Relaxed structures from a DFT study of an adlayer of CH3 on Al-terminated Al3Ta(110)

They can include metastable forms and reference structures, such as a clean host or a free molecule. Learned potentials proposed many of the starting structures, and made any amorphous part.

A slab (Al66C10H30Ta18), relaxed in rev-vdW-DF2 with the first 48 atoms held:
124
Lattice="10.8783 0 0 -2.7196 12.8247 0 0 0 25" pbc="T T F"
Al 1.36 2.138 6
Al 4.079 2.138 6
Al 6.799 2.138 6
Al 9.518 2.138 6
Al -1.36 6.412 6
Al 1.36 6.412 6
Al 4.079 6.412 6
Al 6.799 6.412 6
Al -1.36 10.687 6
Al 1.36 10.687 6
Al 4.079 10.687 6
Al 6.799 10.687 6
Al 0 0 7.36
Ta 2.72 0 7.36
Al 5.439 0 7.36
Ta 8.159 0 7.36
Ta 0 4.275 7.36
Al 2.72 4.275 7.36
Ta 5.439 4.275 7.36
Al 8.159 4.275 7.36
Al 0 8.55 7.36
Ta 2.72 8.55 7.36
Al 5.439 8.55 7.36
Ta 8.159 8.55 7.36
Al 1.36 2.138 8.72
Al 4.079 2.138 8.72
Al 6.799 2.138 8.72
Al 9.518 2.138 8.72
Al -1.36 6.412 8.72
Al 1.36 6.412 8.72
Al 4.079 6.412 8.72
Al 6.799 6.412 8.72
Al -1.36 10.687 8.72
Al 1.36 10.687 8.72
Al 4.079 10.687 8.72
Al 6.799 10.687 8.72
Ta 0 0 10.079
Al 2.72 0 10.079
Ta 5.439 0 10.079
Al 8.159 0 10.079
Al 0 4.275 10.079
Ta 2.72 4.275 10.079
Al 5.439 4.275 10.079
Ta 8.159 4.275 10.079
Ta 0 8.55 10.079
Al 2.72 8.55 10.079
Ta 5.439 8.55 10.079
Al 8.159 8.55 10.079
Al 1.37 2.126 11.332
Al 1.348 10.682 11.331
Al 1.355 6.418 11.449
Al 6.809 6.445 11.401
Al 6.813 2.144 11.46
Al 9.544 2.107 11.461
Al 4.075 2.158 11.472
Al 4.1 6.437 11.458
Al 9.505 6.383 11.483
Al -1.364 10.649 11.471
Al 4.054 10.711 11.47
Al 6.793 10.679 11.461
Ta 8.155 0.008 12.702
Ta 0.066 4.219 12.701
Ta 5.476 4.307 12.71
Ta 2.689 8.569 12.708
Ta 0.004 12.81 12.724
Ta 8.133 8.53 12.848
Al 5.377 8.669 12.944
Al -2.71 12.778 12.93
Al 5.447 0.094 13.043
Al 8.213 4.132 12.958
Al 2.77 4.347 13.007
Al -0.028 8.465 13
Al 1.405 2.131 13.908
Al 1.366 10.689 13.891
Al 6.826 6.304 14.001
Al 1.414 6.459 14.236
Al 9.586 2.009 14.289
Al 6.831 2.124 14.284
Al 4.075 2.215 14.273
Al -1.243 6.097 14.275
Al 4.128 6.372 14.28
Al -1.309 10.663 14.277
Al 4.019 10.757 14.292
Al 6.753 10.901 14.268
H 7.915 8.656 15.071
C 7.198 7.81 15.306
H 6.267 8.287 15.635
C 10.193 1.766 16.2
C 3.552 2.316 16.222
C 9.226 5.598 16.18
C 1.193 6.982 16.178
H 7.682 7.324 16.164
C -0.781 10.421 16.209
H 0.29 1.253 16.277
C 6.858 2.43 16.276
H 8.261 5.082 16.302
C 4.374 6.338 16.279
H 0.222 9.973 16.314
C 3.63 10.73 16.272
C 6.921 11.1 16.264
H 2.469 2.427 16.402
H -0.859 4.873 16.425
H 0.26 7.534 16.356
H 2.028 7.653 16.426
H 6.205 3.278 16.528
H 2.601 10.414 16.508
H 7.823 11.67 16.525
H 5.354 5.916 16.554
H 6.056 11.69 16.596
H 3.862 1.378 16.712
H 7.86 2.651 16.662
H 10.294 2.739 16.707
H 4.051 3.16 16.72
H 3.603 5.689 16.723
H 4.283 7.333 16.741
H -1.483 9.763 16.747
H -0.755 11.398 16.72
H 3.792 11.724 16.718
H 9.473 1.149 16.757
H 6.484 1.536 16.803
H 4.304 10.016 16.773
H 6.937 10.158 16.829
H 1.217 6.116 16.857
H 9.285 6.413 16.915

A slab (Al66C10H30Ta18), relaxed in rev-vdW-DF2 with the first 48 atoms held:
124
Lattice="10.8783 0 0 -2.7196 12.8247 0 0 0 25" pbc="T T F"
Al 1.36 2.138 6
Al 4.079 2.138 6
Al 6.799 2.138 6
Al 9.518 2.138 6
Al -1.36 6.412 6
Al 1.36 6.412 6
Al 4.079 6.412 6
Al 6.799 6.412 6
Al -1.36 10.687 6
Al 1.36 10.687 6
Al 4.079 10.687 6
Al 6.799 10.687 6
Al 0 0 7.36
Ta 2.72 0 7.36
Al 5.439 0 7.36
Ta 8.159 0 7.36
Ta 0 4.275 7.36
Al 2.72 4.275 7.36
Ta 5.439 4.275 7.36
Al 8.159 4.275 7.36
Al 0 8.55 7.36
Ta 2.72 8.55 7.36
Al 5.439 8.55 7.36
Ta 8.159 8.55 7.36
Al 1.36 2.138 8.72
Al 4.079 2.138 8.72
Al 6.799 2.138 8.72
Al 9.518 2.138 8.72
Al -1.36 6.412 8.72
Al 1.36 6.412 8.72
Al 4.079 6.412 8.72
Al 6.799 6.412 8.72
Al -1.36 10.687 8.72
Al 1.36 10.687 8.72
Al 4.079 10.687 8.72
Al 6.799 10.687 8.72
Ta 0 0 10.079
Al 2.72 0 10.079
Ta 5.439 0 10.079
Al 8.159 0 10.079
Al 0 4.275 10.079
Ta 2.72 4.275 10.079
Al 5.439 4.275 10.079
Ta 8.159 4.275 10.079
Ta 0 8.55 10.079
Al 2.72 8.55 10.079
Ta 5.439 8.55 10.079
Al 8.159 8.55 10.079
Al 1.35 10.677 11.331
Al 1.379 2.134 11.378
Al 4.076 2.156 11.405
Al 1.341 6.42 11.448
Al 4.1 6.438 11.449
Al 6.806 6.444 11.4
Al 6.805 2.137 11.472
Al 9.545 2.112 11.467
Al 9.502 6.38 11.493
Al -1.366 10.654 11.467
Al 4.06 10.705 11.475
Al 6.795 10.685 11.467
Ta 8.158 0.011 12.71
Ta 0.062 4.22 12.698
Ta 5.457 4.297 12.702
Ta 2.689 8.553 12.71
Ta 0.021 12.791 12.716
Ta 8.128 8.532 12.846
Al 2.755 4.398 12.949
Al 5.378 8.666 12.948
Al 5.456 0.049 13.044
Al 8.198 4.109 12.976
Al -0.032 8.455 13
Al -2.69 12.815 12.966
Al 1.378 10.665 13.89
Al 1.466 2.186 14.028
Al 6.819 6.302 13.994
Al 4.069 2.218 14.065
Al 1.399 6.444 14.247
Al 9.591 2.04 14.309
Al 6.786 2.1 14.325
Al -1.249 6.065 14.29
Al 4.124 6.372 14.278
Al -1.304 10.652 14.269
Al 4.028 10.742 14.306
Al 6.762 10.898 14.263
H 7.908 8.644 15.079
C 7.184 7.801 15.31
H 6.255 8.284 15.635
C 2.848 2.41 15.82
H 1.882 2.015 16.201
H 2.951 3.434 16.209
C 9.22 5.606 16.205
C 1.19 6.994 16.183
H 7.66 7.312 16.169
C -0.752 10.427 16.2
H 3.564 1.744 16.342
C 9.98 1.793 16.273
C 6.619 2.288 16.327
H 8.254 5.092 16.336
C 4.36 6.308 16.28
H 0.256 9.989 16.304
C 3.687 10.652 16.293
C 6.952 11.107 16.258
H -0.034 1.126 16.428
H 0.263 7.559 16.352
H 2.031 7.658 16.428
H -0.865 4.887 16.463
H 5.324 5.846 16.547
H 2.676 10.288 16.53
H 7.862 11.665 16.514
H 5.699 2.821 16.611
H 6.097 11.71 16.593
H 7.462 2.863 16.739
H 3.566 5.691 16.73
H 4.308 7.303 16.748
H -1.445 9.765 16.745
H -0.733 11.405 16.71
H 6.616 1.301 16.818
H 9.132 1.313 16.781
H 10.191 2.75 16.773
H 4.399 9.958 16.77
H 6.958 10.165 16.825
H 3.813 11.641 16.763
H 1.2 6.138 16.875
H 9.278 6.434 16.927

A slab (Al66C12H36Ta18), relaxed in rev-vdW-DF2 with the first 48 atoms held:
132
Lattice="10.8783 0 0 -2.7196 12.8247 0 0 0 25" pbc="T T F"
Al 1.36 2.138 6
Al 4.079 2.138 6
Al 6.799 2.138 6
Al 9.518 2.138 6
Al -1.36 6.412 6
Al 1.36 6.412 6
Al 4.079 6.412 6
Al 6.799 6.412 6
Al -1.36 10.687 6
Al 1.36 10.687 6
Al 4.079 10.687 6
Al 6.799 10.687 6
Al 0 0 7.36
Ta 2.72 0 7.36
Al 5.439 0 7.36
Ta 8.159 0 7.36
Ta 0 4.275 7.36
Al 2.72 4.275 7.36
Ta 5.439 4.275 7.36
Al 8.159 4.275 7.36
Al 0 8.55 7.36
Ta 2.72 8.55 7.36
Al 5.439 8.55 7.36
Ta 8.159 8.55 7.36
Al 1.36 2.138 8.72
Al 4.079 2.138 8.72
Al 6.799 2.138 8.72
Al 9.518 2.138 8.72
Al -1.36 6.412 8.72
Al 1.36 6.412 8.72
Al 4.079 6.412 8.72
Al 6.799 6.412 8.72
Al -1.36 10.687 8.72
Al 1.36 10.687 8.72
Al 4.079 10.687 8.72
Al 6.799 10.687 8.72
Ta 0 0 10.079
Al 2.72 0 10.079
Ta 5.439 0 10.079
Al 8.159 0 10.079
Al 0 4.275 10.079
Ta 2.72 4.275 10.079
Al 5.439 4.275 10.079
Ta 8.159 4.275 10.079
Ta 0 8.55 10.079
Al 2.72 8.55 10.079
Ta 5.439 8.55 10.079
Al 8.159 8.55 10.079
Al 4.068 2.147 11.449
Al 6.817 2.144 11.448
Al 1.366 2.151 11.399
Al 1.346 6.419 11.439
Al 4.094 6.436 11.442
Al 6.806 6.429 11.387
Al 1.342 10.715 11.39
Al 4.049 10.7 11.442
Al 9.544 2.105 11.476
Al 9.506 6.37 11.459
Al -1.365 10.652 11.463
Al 6.789 10.671 11.454
Ta 5.465 4.295 12.692
Ta 2.687 8.569 12.69
Ta 5.411 12.797 12.684
Ta 0.055 4.249 12.807
Ta 8.103 8.493 12.816
Ta -0.003 12.807 12.848
Al 5.461 0.107 12.944
Al 2.777 4.381 12.888
Al -0.055 8.486 12.935
Al 5.364 8.658 12.908
Al 8.147 12.754 12.947
Al 8.207 4.147 12.98
Al 1.376 2.089 13.995
Al 6.78 6.269 13.983
Al 1.354 10.586 13.982
Al 4.1 2.295 14.239
Al -1.316 6.249 14.235
Al 1.402 6.582 14.208
Al -1.451 10.507 14.248
Al 9.435 1.847 14.274
Al 6.778 2.168 14.255
Al 4.095 6.373 14.257
Al 4.029 10.684 14.259
Al 6.707 10.91 14.272
H 0.287 4.408 15.022
H 7.722 8.663 14.992
H 3.012 0.083 15.096
C 7.011 7.815 15.249
C 1.027 3.593 15.284
C 1.051 12.094 15.294
H 6.065 8.296 15.524
H 1.95 4.106 15.575
H 1.982 12.599 15.575
H 7.472 7.386 16.148
C 9.838 1.533 16.22
C 3.748 2.3 16.237
C 6.906 2.624 16.219
H 0.566 3.136 16.166
C 9.148 5.8 16.165
C 1.199 6.954 16.181
C -1.037 10.034 16.169
C 3.708 10.476 16.245
H 0.631 11.598 16.179
H 8.168 5.315 16.294
C 4.336 6.275 16.257
H -0.041 9.582 16.291
C 6.88 11.014 16.277
H -0.077 1.027 16.395
H 0.268 7.492 16.399
H 2.036 7.619 16.442
H 2.762 1.898 16.515
H 7.857 3.112 16.46
H 6.101 3.331 16.457
H -0.971 5.078 16.502
H 5.301 5.812 16.517
H -1.771 9.276 16.483
H 2.722 10.033 16.456
H 9.044 0.853 16.559
H 3.814 3.333 16.612
H 5.995 11.555 16.635
H 7.76 11.601 16.566
H 3.545 5.651 16.701
H 4.283 7.264 16.737
H 4.462 9.795 16.671
H 4.505 1.708 16.768
H 1.24 6.068 16.829
H 9.197 6.66 16.85
H 6.924 10.047 16.796
H 3.776 11.433 16.787
H 6.805 1.74 16.869
H 9.795 2.429 16.855
H -1.119 10.874 16.874

A slab (Al66C12H36Ta18), relaxed in rev-vdW-DF2 with the first 48 atoms held:
132
Lattice="10.8783 0 0 -2.7196 12.8247 0 0 0 25" pbc="T T F"
Al 1.36 2.138 6
Al 4.079 2.138 6
Al 6.799 2.138 6
Al 9.518 2.138 6
Al -1.36 6.412 6
Al 1.36 6.412 6
Al 4.079 6.412 6
Al 6.799 6.412 6
Al -1.36 10.687 6
Al 1.36 10.687 6
Al 4.079 10.687 6
Al 6.799 10.687 6
Al 0 0 7.36
Ta 2.72 0 7.36
Al 5.439 0 7.36
Ta 8.159 0 7.36
Ta 0 4.275 7.36
Al 2.72 4.275 7.36
Ta 5.439 4.275 7.36
Al 8.159 4.275 7.36
Al 0 8.55 7.36
Ta 2.72 8.55 7.36
Al 5.439 8.55 7.36
Ta 8.159 8.55 7.36
Al 1.36 2.138 8.72
Al 4.079 2.138 8.72
Al 6.799 2.138 8.72
Al 9.518 2.138 8.72
Al -1.36 6.412 8.72
Al 1.36 6.412 8.72
Al 4.079 6.412 8.72
Al 6.799 6.412 8.72
Al -1.36 10.687 8.72
Al 1.36 10.687 8.72
Al 4.079 10.687 8.72
Al 6.799 10.687 8.72
Ta 0 0 10.079
Al 2.72 0 10.079
Ta 5.439 0 10.079
Al 8.159 0 10.079
Al 0 4.275 10.079
Ta 2.72 4.275 10.079
Al 5.439 4.275 10.079
Ta 8.159 4.275 10.079
Ta 0 8.55 10.079
Al 2.72 8.55 10.079
Ta 5.439 8.55 10.079
Al 8.159 8.55 10.079
Al 1.357 2.152 11.398
Al 1.352 6.412 11.439
Al 4.088 6.425 11.448
Al 6.801 6.413 11.445
Al 9.516 6.372 11.447
Al 1.346 10.718 11.389
Al 4.054 10.687 11.448
Al 6.793 10.674 11.442
Al 4.066 2.15 11.452
Al 9.54 2.109 11.49
Al 6.816 2.151 11.455
Al -1.356 10.666 11.467
Ta 5.453 4.3 12.71
Ta 8.137 8.513 12.682
Ta 2.693 8.561 12.692
Ta 5.409 12.786 12.699
Ta 0.029 4.258 12.806
Ta -0.007 12.818 12.839
Al 5.459 0.1 12.939
Al 2.757 4.361 12.859
Al -0.048 8.498 12.894
Al 8.168 4.234 13.023
Al 5.41 8.585 12.986
Al 8.134 12.691 12.994
Al 1.343 2.09 13.989
Al 1.341 10.578 13.979
Al 4.074 2.296 14.245
Al 9.486 6.37 14.239
Al 6.772 6.483 14.215
Al 1.363 6.613 14.206
Al 9.425 1.846 14.272
Al 6.766 2.187 14.253
Al 4.069 6.331 14.27
Al -1.471 10.409 14.258
Al 4.027 10.664 14.255
Al 6.731 10.704 14.271
H 0.247 4.435 14.986
H 2.972 0.077 15.054
C 0.961 3.599 15.266
C 1 12.08 15.277
H 1.888 4.089 15.574
H 1.927 12.581 15.576
C 6.522 7.322 16.042
H 0.47 3.162 16.142
C 9.12 5.773 16.144
C 1.049 7.057 16.145
H 5.64 7.976 16.085
C 9.819 1.497 16.212
C 3.701 2.242 16.238
C 6.875 2.569 16.232
H 8.202 5.174 16.226
C 3.899 5.894 16.229
H 7.409 7.955 16.178
C -1.081 10.023 16.194
C 3.654 10.487 16.236
H 0.55 11.604 16.157
H 0.111 7.596 16.309
C 6.816 10.956 16.268
H -0.088 1.002 16.377
H 1.877 7.731 16.413
H -0.077 9.615 16.374
H 2.652 10.075 16.434
H 9.036 0.795 16.531
H 2.714 1.823 16.488
H 7.821 3.051 16.502
H 6.064 3.263 16.491
H -0.925 5.136 16.472
H 2.997 5.324 16.477
H 4.771 5.277 16.493
H -1.809 9.25 16.486
H 5.933 11.522 16.587
H 7.697 11.541 16.556
H 3.755 3.256 16.656
H 4.383 9.789 16.675
H 4.453 1.632 16.756
H 6.772 1.658 16.844
H 1.065 6.195 16.825
H 9.038 6.612 16.848
H 6.836 10.002 16.812
H 3.741 11.448 16.769
H 9.761 2.377 16.869
H 6.468 6.599 16.867
H 3.904 6.793 16.862
H -1.226 10.883 16.864

A slab (Al66C12H36Ta18), relaxed in rev-vdW-DF2 with the first 48 atoms held:
132
Lattice="10.8783 0 0 -2.7196 12.8247 0 0 0 25" pbc="T T F"
Al 1.36 2.138 6
Al 4.079 2.138 6
Al 6.799 2.138 6
Al 9.518 2.138 6
Al -1.36 6.412 6
Al 1.36 6.412 6
Al 4.079 6.412 6
Al 6.799 6.412 6
Al -1.36 10.687 6
Al 1.36 10.687 6
Al 4.079 10.687 6
Al 6.799 10.687 6
Al 0 0 7.36
Ta 2.72 0 7.36
Al 5.439 0 7.36
Ta 8.159 0 7.36
Ta 0 4.275 7.36
Al 2.72 4.275 7.36
Ta 5.439 4.275 7.36
Al 8.159 4.275 7.36
Al 0 8.55 7.36
Ta 2.72 8.55 7.36
Al 5.439 8.55 7.36
Ta 8.159 8.55 7.36
Al 1.36 2.138 8.72
Al 4.079 2.138 8.72
Al 6.799 2.138 8.72
Al 9.518 2.138 8.72
Al -1.36 6.412 8.72
Al 1.36 6.412 8.72
Al 4.079 6.412 8.72
Al 6.799 6.412 8.72
Al -1.36 10.687 8.72
Al 1.36 10.687 8.72
Al 4.079 10.687 8.72
Al 6.799 10.687 8.72
Ta 0 0 10.079
Al 2.72 0 10.079
Ta 5.439 0 10.079
Al 8.159 0 10.079
Al 0 4.275 10.079
Ta 2.72 4.275 10.079
Al 5.439 4.275 10.079
Ta 8.159 4.275 10.079
Ta 0 8.55 10.079
Al 2.72 8.55 10.079
Ta 5.439 8.55 10.079
Al 8.159 8.55 10.079
Al 4.068 2.147 11.449
Al 6.817 2.144 11.448
Al 1.367 2.151 11.399
Al 1.346 6.419 11.44
Al 4.094 6.437 11.442
Al 6.805 6.429 11.387
Al 1.343 10.714 11.39
Al 4.05 10.7 11.442
Al 9.544 2.105 11.477
Al 9.506 6.369 11.458
Al -1.365 10.651 11.463
Al 6.79 10.671 11.454
Ta 5.465 4.295 12.693
Ta 2.687 8.569 12.691
Ta 5.412 12.797 12.684
Ta 0.056 4.248 12.808
Ta 8.104 8.492 12.816
Ta -0.003 12.806 12.848
Al 5.461 0.107 12.944
Al 2.777 4.382 12.887
Al -0.055 8.486 12.936
Al 5.365 8.659 12.908
Al 8.147 12.754 12.947
Al 8.207 4.146 12.981
Al 1.376 2.088 13.994
Al 6.78 6.269 13.985
Al 1.354 10.586 13.983
Al 4.101 2.295 14.239
Al -1.315 6.249 14.234
Al 1.403 6.585 14.21
Al -1.452 10.508 14.247
Al 9.436 1.847 14.275
Al 6.779 2.167 14.256
Al 4.096 6.374 14.258
Al 4.029 10.684 14.259
Al 6.707 10.913 14.273
H 0.291 4.408 15.021
H 7.724 8.665 14.989
H 3.013 0.082 15.102
C 7.014 7.817 15.248
C 1.031 3.592 15.282
C 1.054 12.094 15.295
H 6.069 8.297 15.524
H 1.954 4.104 15.572
H 1.986 12.598 15.574
H 7.478 7.389 16.146
C 9.84 1.535 16.22
C 3.749 2.3 16.236
C 6.907 2.621 16.221
H 0.57 3.137 16.166
C 9.151 5.8 16.165
C 1.2 6.953 16.185
C -1.038 10.036 16.168
C 3.709 10.478 16.245
H 0.638 11.595 16.18
H 8.172 5.312 16.293
C 4.339 6.278 16.258
H -0.044 9.581 16.289
C 6.88 11.016 16.278
H -0.075 1.031 16.396
H 0.27 7.49 16.405
H 2.036 7.617 16.447
H 2.762 1.902 16.517
H 7.858 3.109 16.461
H 6.102 3.328 16.461
H -0.968 5.079 16.503
H 5.305 5.818 16.517
H -1.774 9.28 16.484
H 2.723 10.035 16.456
H 9.047 0.855 16.56
H 3.819 3.333 16.612
H 5.996 11.558 16.637
H 7.76 11.602 16.567
H 3.549 5.653 16.702
H 4.284 7.268 16.737
H 4.463 9.797 16.671
H 4.504 1.706 16.768
H 1.243 6.065 16.831
H 9.196 6.66 16.849
H 6.923 10.049 16.797
H 3.777 11.435 16.786
H 6.808 1.736 16.869
H 9.796 2.432 16.855
H -1.114 10.877 16.873

A slab (Al66C12H36Ta18), relaxed in rev-vdW-DF2 with the first 48 atoms held:
132
Lattice="10.8783 0 0 -2.7196 12.8247 0 0 0 25" pbc="T T F"
Al 1.36 2.138 6
Al 4.079 2.138 6
Al 6.799 2.138 6
Al 9.518 2.138 6
Al -1.36 6.412 6
Al 1.36 6.412 6
Al 4.079 6.412 6
Al 6.799 6.412 6
Al -1.36 10.687 6
Al 1.36 10.687 6
Al 4.079 10.687 6
Al 6.799 10.687 6
Al 0 0 7.36
Ta 2.72 0 7.36
Al 5.439 0 7.36
Ta 8.159 0 7.36
Ta 0 4.275 7.36
Al 2.72 4.275 7.36
Ta 5.439 4.275 7.36
Al 8.159 4.275 7.36
Al 0 8.55 7.36
Ta 2.72 8.55 7.36
Al 5.439 8.55 7.36
Ta 8.159 8.55 7.36
Al 1.36 2.138 8.72
Al 4.079 2.138 8.72
Al 6.799 2.138 8.72
Al 9.518 2.138 8.72
Al -1.36 6.412 8.72
Al 1.36 6.412 8.72
Al 4.079 6.412 8.72
Al 6.799 6.412 8.72
Al -1.36 10.687 8.72
Al 1.36 10.687 8.72
Al 4.079 10.687 8.72
Al 6.799 10.687 8.72
Ta 0 0 10.079
Al 2.72 0 10.079
Ta 5.439 0 10.079
Al 8.159 0 10.079
Al 0 4.275 10.079
Ta 2.72 4.275 10.079
Al 5.439 4.275 10.079
Ta 8.159 4.275 10.079
Ta 0 8.55 10.079
Al 2.72 8.55 10.079
Ta 5.439 8.55 10.079
Al 8.159 8.55 10.079
Al 9.504 2.145 11.448
Al 4.084 2.165 11.387
Al 1.341 6.429 11.435
Al 9.499 6.433 11.385
Al 1.372 10.685 11.441
Al 4.102 10.675 11.448
Al 6.78 2.108 11.478
Al 1.369 2.158 11.456
Al 4.088 6.421 11.451
Al 6.799 6.383 11.468
Al -1.357 10.685 11.472
Al 6.82 10.658 11.465
Ta 2.757 0.019 12.69
Ta -0.033 4.3 12.711
Ta 2.723 8.558 12.698
Ta 5.479 12.788 12.695
Ta 5.382 4.252 12.801
Ta 8.191 8.509 12.817
Al 2.65 4.36 12.897
Al 0.045 8.609 12.864
Al 2.755 12.726 12.937
Al 0.009 0.056 12.97
Al 8.105 4.146 12.977
Al 5.455 8.595 12.989
Al 4.094 2.018 13.98
Al 9.505 6.285 13.986
Al 9.556 2.13 14.227
Al 6.731 6.268 14.231
Al 4.025 6.628 14.221
Al 6.889 1.83 14.289
Al 1.409 2.041 14.271
Al 1.324 6.383 14.257
Al 1.378 10.575 14.258
Al 6.828 10.676 14.262
Al 4.106 10.778 14.269
Al -1.297 11.019 14.27
H 8.589 8.741 14.944
H 5.073 4.405 14.986
C 4.333 3.58 15.232
C -1.645 7.847 15.231
H 3.394 4.076 15.499
H -0.68 8.267 15.525
H 4.775 3.139 16.133
H 8.725 7.454 16.119
C 9.49 2.697 16.163
C 7.126 5.811 16.162
C 1.038 6.206 16.246
C 4.172 6.914 16.211
C 6.587 9.998 16.157
C 1.091 10.085 16.195
C 3.855 11.247 16.207
C -1.65 11.495 16.191
C 6.531 1.715 16.264
C 1.71 2.119 16.263
H 8.113 5.345 16.304
H 5.675 9.396 16.254
H -2.534 12.143 16.288
H 8.565 3.242 16.384
H -0.545 3.371 16.36
H 1.891 9.371 16.441
H 7.436 9.357 16.43
H 0.133 9.604 16.42
H 2.982 11.887 16.375
H 5.578 1.228 16.521
H 2.688 1.686 16.524
H 6.374 5.076 16.487
H 0.064 5.742 16.468
H 5.093 7.454 16.464
H 3.324 7.555 16.49
H 4.745 11.822 16.488
H -0.768 12.09 16.472
H 7.335 1.088 16.671
H 1.666 3.144 16.66
H 1.812 5.546 16.668
H 0.943 1.524 16.777
H 9.555 1.839 16.85
H 6.576 2.688 16.775
H 4.134 5.999 16.819
H 7.055 6.67 16.848
H 1.092 7.167 16.78
H 3.777 10.373 16.867
H -1.751 10.661 16.896
H 6.531 10.813 16.891
H 1.179 10.95 16.866

A slab (Al66C14H42Ta18), relaxed in rev-vdW-DF2 with the first 48 atoms held:
140
Lattice="10.8783 0 0 -2.7196 12.8247 0 0 0 25" pbc="T T F"
Al 1.36 2.138 6
Al 4.079 2.138 6
Al 6.799 2.138 6
Al 9.518 2.138 6
Al -1.36 6.412 6
Al 1.36 6.412 6
Al 4.079 6.412 6
Al 6.799 6.412 6
Al -1.36 10.687 6
Al 1.36 10.687 6
Al 4.079 10.687 6
Al 6.799 10.687 6
Al 0 0 7.36
Ta 2.72 0 7.36
Al 5.439 0 7.36
Ta 8.159 0 7.36
Ta 0 4.275 7.36
Al 2.72 4.275 7.36
Ta 5.439 4.275 7.36
Al 8.159 4.275 7.36
Al 0 8.55 7.36
Ta 2.72 8.55 7.36
Al 5.439 8.55 7.36
Ta 8.159 8.55 7.36
Al 1.36 2.138 8.72
Al 4.079 2.138 8.72
Al 6.799 2.138 8.72
Al 9.518 2.138 8.72
Al -1.36 6.412 8.72
Al 1.36 6.412 8.72
Al 4.079 6.412 8.72
Al 6.799 6.412 8.72
Al -1.36 10.687 8.72
Al 1.36 10.687 8.72
Al 4.079 10.687 8.72
Al 6.799 10.687 8.72
Ta 0 0 10.079
Al 2.72 0 10.079
Ta 5.439 0 10.079
Al 8.159 0 10.079
Al 0 4.275 10.079
Ta 2.72 4.275 10.079
Al 5.439 4.275 10.079
Ta 8.159 4.275 10.079
Ta 0 8.55 10.079
Al 2.72 8.55 10.079
Ta 5.439 8.55 10.079
Al 8.159 8.55 10.079
Al 1.334 2.143 11.434
Al 4.096 2.131 11.406
Al -1.363 6.433 11.45
Al 1.376 6.447 11.443
Al 6.769 6.392 11.447
Al -1.353 10.706 11.435
Al 6.777 10.662 11.429
Al 6.824 2.114 11.513
Al 1.365 10.705 11.456
Al 4.09 10.677 11.461
Al 9.524 2.133 11.594
Al 4.076 6.4 11.572
Ta -0.012 4.374 12.711
Ta 8.146 8.553 12.668
Ta 5.46 12.741 12.732
Ta 2.724 0.047 12.824
Ta 5.434 4.216 12.768
Al 2.644 4.251 12.76
Ta 2.721 8.595 12.761
Al 5.423 8.492 12.92
Al -0.001 8.597 12.93
Al -2.678 12.714 12.862
Al 2.756 12.772 12.879
Al 8.126 4.301 12.985
Al 4.101 2.212 14.011
Al 1.076 2.281 14.134
Al 1.481 6.378 14.161
Al 6.854 6.532 14.183
Al -1.322 6.686 14.247
Al 6.817 10.463 14.203
Al 1.352 10.551 14.249
Al -1.384 10.703 14.239
Al 4.099 10.87 14.297
Al 6.965 1.974 14.362
H 9.212 0.119 14.523
H 4.434 5.105 14.552
C 8.741 1.117 14.847
H 9.578 1.825 14.754
C 4.551 4.067 14.974
Al 9.946 4.042 15.104
H 0.151 12.816 15.082
C 3.633 0.782 15.318
Al 3.255 8.244 15.272
H 3.582 3.932 15.488
H 4.539 0.262 15.632
H 5.33 4.071 15.734
H 8.579 0.897 15.913
C 0.989 2.032 16.145
C 1.788 5.849 16.108
C 6.401 6.326 16.113
C 6.534 9.837 16.094
C -1.764 11.286 16.144
H 3.194 1.304 16.177
H 1.245 4.897 16.233
C -1.131 7.168 16.21
H 5.666 9.171 16.168
C 3.984 11.415 16.241
H 8.194 11.884 16.223
C 6.342 2.081 16.301
H 5.321 6.276 16.294
H -0.307 7.894 16.27
H 7.419 9.221 16.3
C 1.116 10.355 16.252
H 1.265 1.009 16.423
H 2.83 5.632 16.382
H 3.109 12.047 16.43
H 4.882 12.024 16.414
H 6.832 5.387 16.494
H 8.825 7.693 16.496
H 0.259 9.716 16.499
H -0.939 11.915 16.499
H -0.012 2.171 16.571
H 5.29 2.185 16.582
H 1.654 2.729 16.684
H 6.872 2.954 16.72
H 6.801 7.154 16.71
H 2.003 9.899 16.705
H 6.729 1.193 16.818
H -1.851 10.439 16.837
H 0.977 11.309 16.777
H 1.39 6.545 16.857
H 6.449 10.605 16.872
C 9.352 3.939 16.987
H -0.938 6.386 16.951
H 3.982 10.628 17.001
H 8.536 4.639 17.208
C 3.579 8.064 17.229
H 9.025 2.928 17.268
H 3.952 7.068 17.498
H -0.677 4.204 17.638
H 4.291 8.796 17.628
H 2.621 8.2 17.754
